Relaxed structures from a DFT study of an O vacancy holding one H in amorphous InGaZnO4 of low density (5.53 g/cm³)

They can include metastable forms and reference structures, such as a clean host or a free molecule. Learned potentials proposed many of the starting structures, and made any amorphous part.

A periodic cell (Ga24HIn24O95Zn24, charge +1), relaxed in r2SCAN:
168
Lattice="13.2654 0 0 0 13.2654 0 0 0 13.2654" pbc="T T T"
In 7.632 1.785 0.079
O 2.953 5.655 0.078
O 11.388 3.043 0.181
Ga 2.833 1.739 0.299
Zn 10.426 9.537 0.625
Zn 13.136 2.255 0.736
O 6.75 8.678 0.842
O 5.567 4.198 0.859
O 8.744 10.747 1.01
O 6.321 0.445 1.117
O 3.65 8.656 1.059
Zn 10.026 5.958 1.218
O 1.962 0.408 1.316
O 8.027 5.727 1.275
O 4.199 11.956 1.277
In 10.05 12.433 1.295
In 5.147 10.005 1.42
Ga 2.339 11.838 1.386
Zn 3.775 4.681 1.58
O 3.207 2.853 1.701
O 9.472 7.829 1.735
O 12.146 12.554 1.748
O 8.181 2.797 1.842
Zn 10.24 3.051 1.835
Ga 7.1 4.282 1.849
Ga 7.626 7.43 1.822
O 11.288 9.84 2.311
O 10.814 4.757 2.518
O 10.222 1.269 2.585
Ga 5.429 13.009 2.557
O 0.172 2.163 2.663
Zn 3.374 7.811 2.727
Zn 8.086 10.719 2.849
O 1.458 11.034 2.759
O 4.07 6.007 2.948
Zn 12.728 10.934 2.975
O 6.165 11.167 3.016
In 2.318 1.596 3.089
Ga 10.276 8.626 3.2
O 9.182 12.259 3.319
In 12.08 0.722 3.355
O 6.73 7.343 3.458
O 3.93 0.31 3.613
O 3.917 9.811 3.601
O 6.668 4.504 3.687
In 8.468 0.967 3.809
Ga 5.551 6.01 3.995
O 11.352 7.393 4.039
O 6.457 0.506 4.052
Ga 11.114 5.557 4.101
O 2.105 7.994 4.136
O 8.84 9.384 4.058
Ga 1.983 9.901 4.173
Zn 0.033 3.196 4.483
O 12.187 12.307 4.525
O 0.039 9.772 4.583
Ga 5.255 10.56 4.582
O 1.91 2.792 4.667
O 8.966 2.742 4.942
Ga 8.074 4.333 4.875
O 9.404 5.656 4.861
Zn 7.533 8.326 4.915
Zn 10.23 11.83 4.932
O 11.934 1.943 5.129
O 12.52 4.87 5.104
Ga 4.95 0.405 5.179
O 4.88 6.261 5.684
In 2.893 6.976 5.714
In 12.124 8.457 5.654
O 6.07 9.332 5.684
O 9.412 0.22 5.829
O 2.025 10.946 5.762
O 4.9 11.906 5.83
Ga 10.356 1.874 5.966
O 10.913 10.379 5.971
In 13.161 11.321 6.085
O 4.486 1.8 6.252
In 2.949 3.289 6.354
O 2.055 5.186 6.412
H 7.947 7.49 6.416
O 7.448 4.923 6.514
O 0.335 7.274 6.519
Ga 0.219 5.467 6.574
Ga 9.248 6.416 6.569
O 10.567 7.682 6.984
O 2.988 8.462 7.213
In 3.514 10.833 7.155
Zn 5.796 5.597 7.331
O 7.18 1.955 7.415
O 1.451 2.393 7.491
Zn 8.506 0.477 7.586
O 9.899 5.088 7.645
O 12.888 9.805 7.646
In 6.307 8.932 7.696
In 10.134 9.582 7.692
O 9.985 2.106 7.771
Ga 5.456 2.381 7.766
O 4.541 4.056 7.78
Zn 1.052 8.564 7.764
In 8.426 3.591 7.929
O 12.983 12.442 7.921
O 8.119 9.843 7.994
O 12.99 4.85 8.259
O 2.739 12.354 8.301
In 1.173 0.549 8.395
O 5.602 7.159 8.592
O 4.755 9.964 8.644
Ga 0.692 3.411 8.882
Ga 12.624 10.992 9.074
O 4.867 1.525 9.236
In 3.498 7.896 9.219
O 7.919 12.857 9.185
In 11.081 5.494 9.259
O 10.809 10.637 9.334
O 7.205 4.267 9.367
O 13.022 1.923 9.53
Zn 11.045 2.126 9.453
Zn 3.78 4.626 9.487
O 1.477 8.583 9.616
Zn 7.982 10.882 9.563
Zn 6.265 0.4 9.789
O 2.181 3.423 9.96
Ga 3.172 12.387 10.091
O 2.734 6.147 10.153
O 11.725 7.258 10.228
O 2.096 0.582 10.367
O 10.923 3.814 10.441
O 9.222 6.185 10.456
O 10.216 0.857 10.626
Zn 3.673 2.047 10.637
Zn 6.25 7.429 10.568
O 6.963 9.28 10.611
O 4.973 12.346 10.57
In 0.523 7.071 10.705
In 5.045 10.22 10.838
O 13.251 11.015 10.797
Ga 7.966 4.907 10.88
O 2.966 10.724 10.852
O 4.428 8.208 11.127
Zn 10.519 10.548 11.205
Ga 8.746 13.206 11.161
Zn 0.647 1.541 11.258
O 4.304 3.902 11.319
O 8.673 11.359 11.302
O 0.217 5.178 11.453
Ga 10.329 7.203 11.539
Ga 1.409 10.061 11.529
O 7.043 0.613 11.64
O 6.55 5.933 11.63
In 2.148 4.51 11.828
Zn 11.749 4.491 12.137
O 9.761 8.854 12.125
O 7.487 3.559 12.174
O 1.298 8.351 12.236
Zn 10.865 1.548 12.304
Ga 5.765 4.388 12.311
O 4.022 1.146 12.363
O 12.709 0.831 12.564
In 7.769 9.849 12.602
O 1.435 2.676 12.726
In 3.193 7.558 12.679
In 5.366 12.861 12.701
O 10.933 6.107 12.849
O 5.831 10.803 12.756
O 11.101 11.194 12.893
In 12.902 12.119 13.022
O 9.32 0.515 13.097
O 1.448 11.189 13.133

A periodic cell (Ga24HIn24O95Zn24, charge +1), relaxed in HSE06:
168
Lattice="13.2654 0 0 0 13.2654 0 0 0 13.2654" pbc="T T T"
In 7.628 1.782 0.073
O 2.959 5.669 0.057
O 11.396 3.044 0.194
Ga 2.828 1.743 0.297
Zn 10.428 9.544 0.62
Zn 13.144 2.264 0.737
O 5.565 4.223 0.859
O 6.763 8.717 0.854
O 3.676 8.64 1.05
O 8.751 10.762 1.004
O 6.302 0.459 1.103
O 8.018 5.756 1.25
Zn 10.024 5.974 1.224
O 1.973 0.418 1.332
O 4.193 11.95 1.28
In 10.039 12.438 1.299
In 5.141 10.014 1.41
Ga 2.337 11.85 1.398
Zn 3.769 4.696 1.571
O 3.196 2.863 1.692
O 9.471 7.84 1.742
O 8.189 2.83 1.786
Zn 10.234 3.054 1.84
Ga 7.109 4.303 1.825
Ga 7.627 7.449 1.815
O 12.116 12.56 1.755
O 11.31 9.821 2.303
O 10.802 4.771 2.526
Ga 5.436 13.014 2.549
O 10.207 1.278 2.62
O 0.169 2.137 2.671
Zn 3.376 7.805 2.722
Zn 8.09 10.722 2.845
O 1.463 11.024 2.76
O 4.075 6.005 2.954
Zn 12.732 10.925 2.986
O 6.163 11.174 3.005
In 2.331 1.613 3.083
Ga 10.286 8.629 3.199
O 9.196 12.254 3.325
In 12.066 0.719 3.364
O 6.736 7.342 3.447
O 3.949 0.337 3.599
O 3.923 9.813 3.593
O 6.697 4.519 3.669
In 8.483 0.938 3.857
O 6.472 0.506 4.045
Ga 5.564 6.007 3.983
O 8.849 9.386 4.05
Ga 11.127 5.565 4.103
O 11.342 7.402 4.063
O 2.131 7.993 4.151
Ga 1.994 9.894 4.176
Zn 0.033 3.179 4.479
O 12.207 12.307 4.531
O 0.049 9.769 4.598
Ga 5.256 10.566 4.569
O 1.914 2.772 4.672
Ga 8.083 4.33 4.875
O 9.429 5.632 4.89
Zn 7.534 8.333 4.9
Zn 10.251 11.831 4.943
O 8.958 2.731 4.954
O 11.927 1.932 5.136
O 12.53 4.862 5.092
Ga 4.96 0.417 5.163
O 4.891 6.261 5.667
In 2.913 6.961 5.712
In 12.125 8.468 5.67
O 6.081 9.351 5.676
O 9.419 0.221 5.841
O 2.046 10.928 5.769
O 4.898 11.918 5.808
Ga 10.354 1.88 5.974
O 10.917 10.377 5.987
In 13.187 11.318 6.083
O 4.494 1.804 6.24
In 2.946 3.278 6.35
O 2.059 5.177 6.384
H 7.947 7.474 6.417
O 7.442 4.902 6.506
O 0.308 7.26 6.516
Ga 0.225 5.459 6.563
Ga 9.269 6.425 6.574
O 10.557 7.709 6.984
O 3.006 8.411 7.227
In 3.531 10.87 7.153
Zn 5.793 5.597 7.317
O 7.176 1.959 7.422
O 1.472 2.375 7.494
Zn 8.497 0.492 7.598
O 12.933 9.81 7.625
O 9.876 5.112 7.684
Zn 1.066 8.536 7.748
In 6.279 8.941 7.68
In 10.098 9.592 7.681
O 9.977 2.127 7.771
Ga 5.451 2.379 7.761
O 4.535 4.048 7.77
In 8.416 3.601 7.919
O 13.005 12.429 7.912
O 8.097 9.821 8.008
O 12.987 4.824 8.236
O 2.747 12.369 8.297
In 1.172 0.541 8.394
O 5.604 7.175 8.581
O 4.759 9.998 8.622
Ga 0.69 3.394 8.866
Ga 12.633 10.972 9.055
O 4.869 1.53 9.235
In 3.479 7.852 9.223
O 7.911 12.852 9.19
In 11.086 5.474 9.275
O 10.825 10.604 9.317
O 7.207 4.25 9.362
O 13.028 1.903 9.509
Zn 11.049 2.121 9.455
Zn 3.787 4.592 9.494
O 1.468 8.512 9.601
Zn 7.952 10.881 9.567
Zn 6.257 0.401 9.803
O 2.159 3.419 9.965
Ga 3.17 12.388 10.086
O 2.775 6.117 10.168
O 11.707 7.234 10.241
O 2.088 0.572 10.357
O 11.001 3.808 10.45
O 9.223 6.141 10.491
O 10.192 0.881 10.637
Zn 3.664 2.031 10.639
Zn 6.228 7.441 10.561
O 6.94 9.298 10.633
O 4.963 12.34 10.573
In 0.49 7.099 10.743
In 5.024 10.221 10.832
O 2.952 10.731 10.849
O 13.247 10.994 10.78
Ga 7.931 4.9 10.88
O 4.403 8.221 11.113
Zn 10.522 10.531 11.196
Ga 8.743 13.201 11.16
Zn 0.648 1.543 11.251
O 4.287 3.872 11.334
O 8.684 11.357 11.296
O 0.238 5.227 11.506
Ga 10.311 7.192 11.547
O 6.512 5.923 11.605
Ga 1.402 10.097 11.559
O 7.045 0.598 11.651
In 2.151 4.521 11.816
O 9.748 8.849 12.121
O 7.453 3.549 12.165
Zn 11.765 4.51 12.164
O 1.305 8.38 12.236
Zn 10.865 1.546 12.318
Ga 5.743 4.385 12.312
O 4 1.118 12.366
O 12.713 0.828 12.561
In 7.763 9.874 12.603
O 1.438 2.681 12.72
In 3.186 7.567 12.672
O 5.817 10.812 12.749
In 5.359 12.86 12.701
O 10.942 6.127 12.863
O 11.107 11.193 12.884
In 12.881 12.134 13.048
O 9.317 0.516 13.111
O 1.426 11.22 13.145

A periodic cell (Ga24HIn24O95Zn24, net moment 1 μB), relaxed in r2SCAN:
168
Lattice="13.2654 0 0 0 13.2654 0 0 0 13.2654" pbc="T T T"
In 7.656 1.752 0.121
O 11.391 3.006 0.216
O 2.841 5.615 0.193
Ga 2.872 1.724 0.301
Zn 10.434 9.518 0.635
Zn 13.165 2.236 0.748
O 5.579 4.21 0.925
O 6.762 8.654 0.862
O 3.658 8.568 1.037
O 8.757 10.721 1.011
O 6.324 0.419 1.124
Zn 10.034 5.933 1.244
O 1.981 0.404 1.318
O 8.047 5.683 1.346
O 4.205 11.93 1.263
In 10.063 12.405 1.309
In 5.121 9.956 1.404
Ga 2.348 11.833 1.386
Zn 3.761 4.663 1.613
O 3.249 2.814 1.719
O 9.479 7.805 1.743
Ga 7.631 7.401 1.839
O 12.157 12.534 1.756
O 8.175 2.742 1.921
Zn 10.249 3.029 1.871
Ga 7.108 4.244 1.92
O 11.306 9.811 2.319
O 10.84 4.735 2.535
O 10.241 1.248 2.607
Ga 5.437 12.963 2.558
O 0.197 2.149 2.679
Zn 3.345 7.758 2.71
Zn 8.082 10.702 2.844
O 1.466 11.025 2.759
O 4.056 5.97 2.999
Zn 12.739 10.919 2.981
O 6.163 11.133 2.999
In 2.343 1.577 3.104
Ga 10.28 8.606 3.208
O 9.18 12.245 3.323
In 12.101 0.711 3.364
O 6.735 7.32 3.472
O 3.933 0.258 3.608
O 3.921 9.792 3.575
O 6.664 4.485 3.75
In 8.465 0.964 3.811
Ga 5.548 6.003 4.023
O 6.46 0.465 4.056
Ga 11.122 5.525 4.126
O 11.338 7.368 4.066
O 8.846 9.373 4.053
O 2.116 7.983 4.152
Ga 2.004 9.89 4.172
Zn 0.064 3.174 4.521
O 12.205 12.298 4.533
O 0.055 9.762 4.586
Ga 5.263 10.518 4.576
O 1.938 2.767 4.694
O 9.426 5.6 4.908
Zn 7.535 8.323 4.92
Zn 10.237 11.821 4.934
O 8.967 2.724 4.965
Ga 8.061 4.312 4.951
O 11.94 1.934 5.138
O 12.535 4.851 5.125
Ga 4.947 0.344 5.18
O 4.877 6.29 5.704
In 12.133 8.457 5.658
O 6.09 9.327 5.69
O 9.428 0.205 5.839
In 2.886 6.986 5.756
O 2.05 10.933 5.763
O 4.895 11.855 5.831
Ga 10.363 1.862 5.98
O 10.932 10.369 5.959
In 13.194 11.318 6.089
O 4.471 1.716 6.257
In 2.975 3.28 6.39
O 2.054 5.181 6.424
H 8.024 7.458 6.363
O 0.322 7.267 6.547
O 7.412 4.888 6.58
Ga 0.223 5.456 6.6
Ga 9.306 6.431 6.587
O 10.609 7.698 7.023
In 3.53 10.771 7.179
Zn 5.721 5.563 7.332
O 2.932 8.45 7.273
O 7.196 1.932 7.416
O 1.451 2.402 7.507
Zn 8.519 0.464 7.595
Ga 5.457 2.326 7.747
O 9.902 5.09 7.678
In 6.393 8.849 7.726
In 10.15 9.612 7.699
O 12.893 9.835 7.659
O 10.008 2.098 7.788
O 4.539 3.967 7.752
Zn 1.004 8.544 7.825
O 8.15 9.974 7.94
O 12.999 12.469 7.919
In 8.433 3.578 7.977
O 13.003 4.841 8.287
O 2.756 12.328 8.302
In 1.206 0.556 8.394
O 4.773 9.865 8.656
Ga 0.771 3.443 8.927
O 5.051 6.51 8.961
Ga 12.64 11.028 9.087
O 4.88 1.494 9.244
O 7.955 12.874 9.222
In 11.103 5.464 9.296
In 3.417 7.891 9.314
O 10.836 10.65 9.354
Zn 11.076 2.112 9.474
O 7.267 4.119 9.501
O 13.071 1.967 9.575
Zn 4.036 4.842 9.606
Zn 7.987 10.872 9.575
O 1.417 8.606 9.679
Zn 6.296 0.416 9.812
O 2.318 3.569 9.911
Ga 3.21 12.405 10.087
O 2.144 0.62 10.348
O 11.724 7.247 10.257
O 10.838 3.782 10.466
O 9.241 6.17 10.463
O 10.272 0.808 10.643
Zn 3.718 2.137 10.62
O 2.595 6.296 10.605
Zn 6.158 7.351 10.566
O 6.977 9.215 10.616
O 5.011 12.329 10.565
In 0.484 7.064 10.833
In 5.069 10.203 10.832
O 2.981 10.739 10.845
O 0.013 11.072 10.804
Ga 8.032 4.872 10.949
O 4.427 8.238 11.186
Zn 10.515 10.539 11.216
Ga 8.765 13.192 11.153
Zn 0.675 1.498 11.28
O 8.668 11.341 11.315
O 4.371 3.956 11.374
O 0.147 5.091 11.445
Ga 1.42 10.062 11.512
Ga 10.324 7.188 11.556
O 7.071 0.609 11.661
O 6.634 5.931 11.701
In 2.125 4.514 11.852
O 9.772 8.841 12.139
Zn 11.713 4.443 12.159
O 4.054 1.156 12.343
Zn 10.885 1.517 12.325
O 7.55 3.561 12.297
O 1.229 8.403 12.313
Ga 5.831 4.401 12.388
O 12.732 0.813 12.586
In 3.119 7.477 12.643
In 7.768 9.805 12.605
O 1.465 2.65 12.727
In 5.378 12.845 12.697
O 5.846 10.785 12.761
O 10.916 6.08 12.864
O 11.112 11.174 12.902
In 12.914 12.094 13.022
O 9.341 0.493 13.116
O 1.473 11.203 13.126

A periodic cell (Ga24HIn24O95Zn24, net moment 1 μB), relaxed in HSE06:
168
Lattice="13.2654 0 0 0 13.2654 0 0 0 13.2654" pbc="T T T"
In 7.652 1.749 0.118
O 11.399 3.004 0.229
O 2.848 5.625 0.184
Ga 2.868 1.722 0.301
Zn 10.435 9.521 0.63
Zn 13.168 2.238 0.751
O 5.577 4.226 0.926
O 6.772 8.686 0.867
O 3.68 8.555 1.022
O 8.762 10.73 1.006
O 6.304 0.432 1.109
O 1.993 0.407 1.332
O 8.037 5.707 1.322
Zn 10.03 5.947 1.255
O 4.198 11.921 1.261
In 10.052 12.405 1.31
In 5.115 9.961 1.389
Ga 2.346 11.839 1.396
Zn 3.758 4.67 1.61
O 3.237 2.818 1.713
Ga 7.628 7.416 1.83
O 9.473 7.814 1.751
O 12.129 12.538 1.762
O 8.18 2.768 1.879
Zn 10.242 3.03 1.877
Ga 7.117 4.26 1.9
O 11.326 9.789 2.311
O 10.823 4.745 2.549
Ga 5.442 12.966 2.547
O 10.228 1.257 2.644
O 0.195 2.12 2.688
Zn 3.343 7.75 2.698
Zn 8.085 10.704 2.842
O 1.47 11.015 2.759
O 4.062 5.969 3.002
Zn 12.742 10.91 2.989
O 6.16 11.14 2.983
In 2.352 1.588 3.1
Ga 10.288 8.606 3.205
O 9.192 12.242 3.326
In 12.086 0.706 3.373
O 6.739 7.319 3.46
O 3.951 0.282 3.592
O 3.924 9.797 3.564
O 6.691 4.501 3.735
In 8.479 0.938 3.852
O 6.474 0.463 4.046
Ga 5.559 6.001 4.012
O 8.856 9.373 4.046
Ga 11.13 5.529 4.133
O 11.328 7.373 4.086
O 2.139 7.983 4.161
Ga 2.012 9.885 4.172
Zn 0.062 3.157 4.518
O 12.224 12.298 4.537
O 0.064 9.759 4.598
Ga 5.261 10.528 4.558
O 1.941 2.746 4.698
O 9.447 5.578 4.941
Zn 7.538 8.326 4.906
Zn 10.256 11.826 4.943
O 8.958 2.715 4.974
Ga 8.066 4.311 4.955
O 11.934 1.923 5.145
O 12.543 4.843 5.117
Ga 4.956 0.355 5.163
O 4.884 6.291 5.688
In 12.134 8.465 5.665
O 6.108 9.354 5.669
O 9.432 0.207 5.848
In 2.903 6.977 5.752
O 2.064 10.918 5.766
O 4.888 11.866 5.807
Ga 10.359 1.868 5.985
O 10.941 10.371 5.97
In 13.213 11.315 6.086
O 4.48 1.722 6.242
In 2.97 3.271 6.385
O 2.058 5.176 6.397
H 8.015 7.436 6.375
O 0.299 7.256 6.539
O 7.396 4.862 6.576
Ga 0.23 5.451 6.59
Ga 9.326 6.443 6.596
O 10.602 7.728 7.019
In 3.539 10.804 7.174
Zn 5.702 5.554 7.321
O 2.952 8.416 7.278
O 7.191 1.938 7.426
O 1.472 2.386 7.512
Zn 8.513 0.481 7.608
O 12.933 9.843 7.641
Ga 5.45 2.322 7.742
O 4.524 3.955 7.743
O 9.879 5.118 7.718
In 6.372 8.886 7.7
In 10.133 9.627 7.689
O 10 2.118 7.786
Zn 1.019 8.527 7.801
O 8.146 9.967 7.95
O 13.021 12.457 7.913
In 8.423 3.589 7.97
O 13.007 4.823 8.271
O 2.76 12.341 8.298
In 1.204 0.551 8.395
O 4.777 9.914 8.634
Ga 0.771 3.429 8.914
O 5.034 6.495 8.963
Ga 12.654 11.009 9.073
O 4.881 1.497 9.241
O 7.948 12.873 9.229
In 11.108 5.449 9.312
In 3.401 7.858 9.313
O 10.856 10.621 9.341
Zn 11.078 2.108 9.477
O 7.284 4.093 9.51
O 13.077 1.952 9.559
Zn 4.028 4.833 9.616
Zn 7.964 10.871 9.582
O 1.413 8.55 9.655
Zn 6.289 0.419 9.827
O 2.296 3.572 9.923
Ga 3.207 12.406 10.082
O 2.138 0.611 10.339
O 11.724 7.218 10.272
O 10.907 3.779 10.476
O 9.246 6.137 10.5
Zn 3.71 2.13 10.619
O 2.601 6.29 10.629
Zn 6.137 7.357 10.561
O 6.957 9.235 10.631
O 5.001 12.326 10.571
O 10.249 0.828 10.655
In 0.484 7.071 10.846
In 5.051 10.205 10.826
O 2.97 10.747 10.847
O 0.013 11.054 10.792
Ga 8.007 4.868 10.956
O 4.405 8.249 11.166
Zn 10.521 10.523 11.208
Ga 8.761 13.188 11.151
Zn 0.674 1.497 11.275
O 8.681 11.34 11.312
O 4.356 3.941 11.382
O 0.165 5.13 11.504
Ga 1.417 10.089 11.539
Ga 10.322 7.179 11.565
O 7.074 0.597 11.672
O 6.604 5.922 11.686
In 2.122 4.518 11.86
O 9.764 8.835 12.135
Zn 11.726 4.461 12.186
O 4.038 1.137 12.345
Zn 10.884 1.512 12.341
O 7.521 3.552 12.294
O 1.243 8.418 12.302
Ga 5.813 4.397 12.389
O 12.735 0.805 12.584
In 3.115 7.478 12.633
In 7.764 9.827 12.603
O 1.467 2.647 12.725
In 5.372 12.845 12.694
O 5.836 10.793 12.752
O 10.924 6.097 12.883
O 11.117 11.172 12.896
In 12.896 12.102 13.045
O 9.337 0.494 13.134
O 1.45 11.222 13.14

A periodic cell (Ga24HIn24O95Zn24, charge -1), relaxed in r2SCAN:
168
Lattice="13.2654 0 0 0 13.2654 0 0 0 13.2654" pbc="T T T"
In 7.654 1.757 0.111
O 11.387 3.005 0.215
O 2.816 5.621 0.217
Ga 2.874 1.73 0.304
Zn 10.443 9.523 0.637
Zn 13.164 2.238 0.743
O 5.579 4.227 0.914
O 6.771 8.674 0.895
O 3.65 8.567 1.036
O 8.767 10.726 1.01
O 6.331 0.417 1.121
Zn 10.034 5.942 1.244
O 1.976 0.411 1.317
O 8.049 5.699 1.337
O 4.201 11.936 1.265
In 10.066 12.412 1.299
In 5.11 9.956 1.411
Ga 2.345 11.838 1.383
Zn 3.761 4.667 1.606
O 3.257 2.814 1.724
O 9.488 7.808 1.761
O 12.158 12.538 1.751
O 8.18 2.755 1.906
Zn 10.246 3.037 1.868
Ga 7.111 4.255 1.904
Ga 7.637 7.412 1.859
O 11.322 9.806 2.32
O 10.861 4.744 2.522
O 10.242 1.257 2.608
Ga 5.439 12.957 2.552
O 0.196 2.153 2.675
Zn 3.348 7.754 2.711
Zn 8.079 10.71 2.836
O 1.476 11.036 2.769
O 4.075 5.975 2.983
Zn 12.751 10.921 2.982
O 6.166 11.137 3
In 2.346 1.572 3.102
Ga 10.289 8.617 3.222
O 9.192 12.248 3.319
In 12.101 0.711 3.359
O 6.751 7.318 3.49
O 3.934 0.255 3.598
O 3.933 9.793 3.563
O 6.676 4.486 3.735
In 8.466 0.959 3.811
O 6.462 0.468 4.047
Ga 5.556 6.002 4.023
Ga 11.136 5.53 4.117
O 11.335 7.379 4.095
O 8.852 9.394 4.051
O 2.128 7.983 4.161
Ga 2.022 9.893 4.176
Zn 0.066 3.174 4.517
O 12.219 12.301 4.532
O 0.071 9.767 4.59
Ga 5.279 10.496 4.588
O 1.937 2.757 4.691
O 9.455 5.563 4.912
Zn 7.525 8.367 4.933
Zn 10.247 11.816 4.931
O 8.966 2.716 4.96
Ga 8.061 4.311 4.952
O 11.941 1.936 5.134
O 12.549 4.856 5.112
Ga 4.947 0.323 5.171
O 4.859 6.253 5.692
In 12.146 8.478 5.685
O 6.073 9.313 5.72
O 9.437 0.198 5.838
In 2.891 6.986 5.774
O 2.082 10.932 5.767
O 4.902 11.848 5.825
Ga 10.363 1.861 5.976
O 10.942 10.373 5.963
In 13.229 11.332 6.087
O 4.456 1.682 6.25
H 8.103 7.444 6.263
In 2.985 3.278 6.377
O 2.046 5.172 6.416
O 7.386 4.863 6.57
Ga 0.223 5.46 6.597
Ga 9.347 6.45 6.568
O 0.322 7.269 6.569
O 10.635 7.714 7.053
In 3.562 10.757 7.198
Zn 5.718 5.609 7.347
O 2.919 8.43 7.296
O 7.204 1.912 7.393
O 1.458 2.405 7.503
Zn 8.52 0.446 7.591
O 12.931 9.856 7.649
Ga 5.464 2.305 7.718
O 4.557 3.938 7.7
O 9.893 5.104 7.677
In 10.104 9.634 7.69
O 10.013 2.104 7.78
In 6.415 8.695 7.794
Zn 1.011 8.545 7.856
O 8.125 10.017 7.916
O 12.996 12.488 7.911
In 8.427 3.578 7.956
O 12.988 4.833 8.275
O 2.746 12.32 8.309
In 1.219 0.559 8.392
O 4.755 9.859 8.679
Ga 0.769 3.448 8.916
O 4.911 6.375 9
Ga 12.646 11.037 9.077
O 4.887 1.511 9.239
O 7.956 12.882 9.227
In 11.098 5.469 9.295
In 3.409 7.871 9.336
O 10.855 10.636 9.35
Zn 11.078 2.116 9.467
O 7.282 4.072 9.509
O 13.076 1.972 9.574
Zn 4.025 4.738 9.579
Zn 7.949 10.85 9.582
O 1.409 8.642 9.719
Zn 6.293 0.419 9.808
O 2.314 3.594 9.902
Ga 3.21 12.398 10.092
O 2.16 0.634 10.35
O 11.715 7.251 10.262
Zn 6.167 7.338 10.449
O 10.829 3.782 10.459
O 9.241 6.165 10.463
O 10.276 0.812 10.636
Zn 3.726 2.116 10.635
O 5.014 12.336 10.566
O 2.52 6.351 10.703
O 6.997 9.237 10.655
In 5.071 10.192 10.825
O 0.027 11.109 10.794
Ga 8.027 4.87 10.938
In 0.457 7.083 10.881
O 2.989 10.758 10.895
Ga 8.762 13.194 11.127
O 4.442 8.225 11.189
Zn 10.505 10.541 11.207
Zn 0.68 1.501 11.277
O 8.673 11.35 11.312
O 4.349 3.932 11.396
O 0.123 5.081 11.45
Ga 1.413 10.058 11.495
Ga 10.313 7.191 11.556
O 7.073 0.615 11.658
O 6.62 5.938 11.655
In 2.112 4.53 11.859
O 9.78 8.844 12.149
Zn 11.697 4.439 12.155
Zn 10.882 1.517 12.32
O 7.545 3.577 12.304
O 4.058 1.148 12.356
Ga 5.824 4.421 12.372
O 1.193 8.431 12.354
O 12.732 0.819 12.58
In 3.1 7.483 12.639
In 7.763 9.811 12.613
O 1.467 2.653 12.726
In 5.382 12.838 12.694
O 5.837 10.784 12.771
O 10.911 6.082 12.863
O 11.113 11.178 12.895
In 12.914 12.097 13.008
O 9.343 0.502 13.114
O 1.466 11.208 13.133
